Relaxed structures: Fm-3m Pd(100) on F-43m TmNiSb(100)

5 cells of Pd(100) on 2 of TmNiSb(100), with [031] along [001]; the film is strained by +1.2% and +1.2% in the plane and −1.8% along its normal. The learned potential PET-MAD placed the film on the substrate, for up to three pairs of terminations. DFT then relaxed up to 6 Å on each side of the interface, with the rest of the substrate held and the rest of the film rigid, and the same atoms of each slab alone.

The interface (Ni16Pd30Sb16Tm16), relaxed in r2SCAN+rVV10:
78
Lattice="4.4076 4.4076 0 -4.4076 4.4076 0 0 0 50.4" pbc="T T F"
Ni 0.001 6.614 7.577
Tm -2.122 2.207 8.797
Tm 2.119 2.208 8.797
Sb -0.003 4.422 8.77
Sb -0.002 8.805 8.768
Ni -2.203 4.411 10.385
Ni 2.203 4.41 10.386
Sb -2.198 2.204 11.955
Sb 2.193 2.205 11.955
Tm -0.001 4.415 11.959
Tm -0.001 8.809 11.958
Ni 0 2.204 13.549
Ni 0 6.611 13.549
Sb 0 0 15.107
Tm -2.204 2.204 15.107
Tm 2.204 2.204 15.107
Sb 0 4.408 15.107
Ni -2.204 4.408 16.666
Ni 2.204 4.408 16.666
Tm 0 0 18.224
Sb -2.204 2.204 18.224
Sb 2.204 2.204 18.224
Tm 0 4.408 18.224
Ni 0 2.204 19.782
Ni 0 6.611 19.782
Sb 0 0 21.341
Tm -2.204 2.204 21.341
Tm 2.204 2.204 21.341
Sb 0 4.408 21.341
Ni -2.204 4.408 22.899
Ni 2.204 4.408 22.899
Tm 0 0 24.457
Sb -2.204 2.204 24.457
Sb 2.204 2.204 24.457
Tm 0 4.408 24.457
Ni 0 2.204 26.016
Ni 0 6.611 26.016
Sb -4.405 4.407 27.61
Sb -0.002 4.405 27.611
Tm -2.197 6.609 27.561
Tm 2.197 6.611 27.558
Ni 2.204 4.403 29.113
Ni -2.203 4.407 29.154
Sb -2.103 2.232 30.613
Sb 2.101 2.169 30.629
Tm 0.076 4.576 30.872
Tm -0.073 8.641 30.863
Ni -0.01 2.199 31.867
Pd -0.035 6.61 32.859
Pd 1.83 3.116 33.184
Pd 2.522 5.705 33.166
Pd -0.948 4.028 33.299
Pd -3.514 4.778 33.309
Pd -0.029 2.203 35.116
Pd 3.49 3.963 35.146
Pd 0.862 4.853 35.142
Pd -2.725 3.033 35.164
Pd -1.736 5.774 35.164
Pd 1.734 3.088 37.066
Pd -0.913 3.95 37.055
Pd -3.549 4.861 37.054
Pd 2.617 5.723 37.067
Pd -0.028 6.609 37.091
Pd -0.028 2.202 38.964
Pd -2.672 3.083 38.964
Pd 3.498 3.965 38.964
Pd 0.854 4.846 38.964
Pd -1.791 5.728 38.964
Pd 1.736 3.083 40.858
Pd -0.909 3.965 40.858
Pd -3.553 4.846 40.858
Pd 2.617 5.728 40.858
Pd -0.027 6.609 40.858
Pd -0.026 2.201 42.74
Pd -2.671 3.083 42.74
Pd 3.5 3.964 42.74
Pd 0.855 4.846 42.74
Pd -1.789 5.727 42.74

The strained slab of Fm-3m Pd(100) alone (Pd30), relaxed in r2SCAN+rVV10:
30
Lattice="4.4076 4.4076 0 -4.4076 4.4076 0 0 0 23.04" pbc="T T F"
Pd 1.74 3.081 6.799
Pd -0.904 3.965 6.797
Pd -3.55 4.845 6.798
Pd 2.619 5.727 6.797
Pd -0.025 6.606 6.798
Pd -0.028 2.2 8.68
Pd -2.672 3.079 8.679
Pd 3.5 3.962 8.681
Pd 0.854 4.843 8.682
Pd -1.789 5.724 8.683
Pd 1.734 3.079 10.574
Pd -0.911 3.96 10.574
Pd -3.555 4.842 10.573
Pd 2.616 5.724 10.574
Pd -0.027 6.606 10.576
Pd -0.029 2.197 12.467
Pd -2.674 3.078 12.467
Pd 3.497 3.96 12.467
Pd 0.852 4.841 12.467
Pd -1.792 5.723 12.467
Pd 1.734 3.078 14.36
Pd -0.91 3.96 14.36
Pd -3.555 4.841 14.36
Pd 2.616 5.723 14.36
Pd -0.029 6.604 14.36
Pd -0.028 2.196 16.243
Pd -2.672 3.078 16.243
Pd 3.498 3.959 16.243
Pd 0.854 4.841 16.243
Pd -1.791 5.722 16.243
